Relaxed point defects in Zr5Al3N (P63/mcm)

Each is one defect in a periodic cell, named by the atoms that it adds and removes. Nearby atoms may have rearranged, and its site needn't be the most stable one. Unless it was free, the lattice is the bulk crystal's, which may come from another functional.

One interstitial C atom (Al24CN8Zr40), relaxed in r2SCAN with the lattice free:
73
Lattice="-8.1836 0 5.6751 -16.3782 0 -0.023 0 -14.2487 0" pbc="T T T"
Zr -12.289 -12.025 -0.005
Zr -4.102 -11.969 0.006
Zr -16.382 -9.37 -0.014
Zr -8.197 -9.373 0.003
N -12.29 -7.125 -0.006
N -4.101 -7.125 0.006
Zr -16.382 -4.88 -0.014
Zr -8.197 -4.877 0.003
Zr -4.102 -2.281 0.006
Zr -12.289 -2.225 -0.005
N -16.34 -0.001 -0.014
C -12.286 -0.001 -0.006
N -8.241 -0.001 0.004
Al -14.732 -11.355 1.323
Al -6.547 -11.366 1.339
Al -10.638 -10.002 1.336
Al -2.441 -9.993 1.343
Al -2.441 -4.257 1.343
Al -10.638 -4.248 1.336
Al -14.732 -2.895 1.323
Al -6.547 -2.884 1.339
Zr -14.474 -0.001 1.315
Zr -17.285 -12.672 1.444
Zr -13.207 -8.708 1.432
Zr -5.015 -8.712 1.442
Zr -10.465 -7.125 1.389
Zr -2.276 -7.125 1.401
Zr -13.207 -5.542 1.432
Zr -5.015 -5.538 1.442
Zr -17.285 -1.578 1.444
Zr -6.389 -0.001 1.371
Zr -9.098 -12.635 1.452
Zr -9.098 -1.615 1.452
Al -15.604 -7.125 1.566
Al -7.413 -7.125 1.578
Al -3.325 -0.001 1.574
Al -11.499 -0.001 1.782
Zr -4.093 -11.722 2.829
Zr -16.383 -9.607 2.832
Zr -8.193 -9.615 2.844
N -20.474 -7.125 2.826
N -12.288 -7.125 2.838
Zr -16.383 -4.643 2.832
Zr -8.193 -4.635 2.844
Zr -4.093 -2.528 2.829
N -16.381 -0.001 2.833
N -8.192 -0.001 2.844
Zr -12.29 -11.721 2.858
Zr -12.29 -2.529 2.858
Al -21.265 -0.001 3.884
Al -17.159 -7.125 4.102
Al -8.972 -7.125 4.106
Al -13.061 -0.001 4.112
Zr -15.478 -12.672 4.222
Zr -7.287 -12.635 4.235
Zr -19.556 -8.708 4.232
Zr -11.37 -8.712 4.245
Zr -19.556 -5.542 4.232
Zr -11.37 -5.538 4.245
Zr -15.478 -1.578 4.222
Zr -7.287 -1.615 4.235
Al -18.031 -11.355 4.341
Al -22.125 -10.002 4.327
Al -13.944 -9.993 4.343
Zr -22.297 -7.125 4.275
Zr -14.109 -7.125 4.286
Al -13.944 -4.257 4.343
Al -22.125 -4.248 4.327
Al -18.031 -2.895 4.341
Zr -18.289 -0.001 4.347
Zr -9.996 -0.001 4.317
Al -9.838 -11.365 4.351
Al -9.838 -2.885 4.351
